Relaxed crystal structures

HfTaVN (P4/nmm), relaxed in r2SCAN:
{"group": "P4/nmm", "origin": 2, "cell": {"a": 3.213, "c": 10.798}, "sites": [["Hf", "2c", 0.25, 0.25, 0.1046], ["V", "2c", 0.25, 0.25, 0.4333], ["Ta", "2c", 0.25, 0.25, 0.6996], ["N", "2c", 0.25, 0.25, 0.9001]]}

HfTa2N (P4/nmm), relaxed in PBEsol:
{"group": "P4/nmm", "origin": 2, "cell": {"a": 3.26, "c": 11.154}, "sites": [["Hf", "2c", 0.25, 0.25, 0.0984], ["Ta", "2c", 0.25, 0.25, 0.4264], ["Ta", "2c", 0.25, 0.25, 0.7144], ["N", "2c", 0.25, 0.25, 0.9038]]}

HfTa2B4 (Immm), relaxed in r2SCAN:
{"group": "Immm", "cell": {"a": 3.151, "b": 3.346, "c": 14.114}, "sites": [["Hf", "2a", 0, 0, 0], ["Ta", "4j", 0.5, 0, 0.1862], ["B", "4i", 0, 0, 0.4351], ["B", "4j", 0.5, 0, 0.3657]]}

Hf3B4 (Immm), relaxed in r2SCAN:
{"group": "Immm", "cell": {"a": 3.18, "b": 3.493, "c": 14.617}, "sites": [["Hf", "2a", 0, 0, 0], ["Hf", "4j", 0.5, 0, 0.1833], ["B", "4i", 0, 0, 0.4373], ["B", "4j", 0.5, 0, 0.3721]]}

Ta4NiAl (P4/nbm), relaxed in r2SCAN:
{"group": "P4/nbm", "origin": 1, "cell": {"a": 6.252, "c": 5}, "sites": [["Ta", "8m", 0.1568, 0.6568, 0.2383], ["Ni", "2a", 0, 0, 0], ["Al", "2b", 0, 0, 0.5]]}

TaIr2Zn (I4/mmm), relaxed in r2SCAN:
{"group": "I4/mmm", "cell": {"a": 4.092, "c": 7.081}, "sites": [["Ta", "2a", 0, 0, 0], ["Ir", "4d", 0, 0.5, 0.25], ["Zn", "2b", 0, 0, 0.5]]}
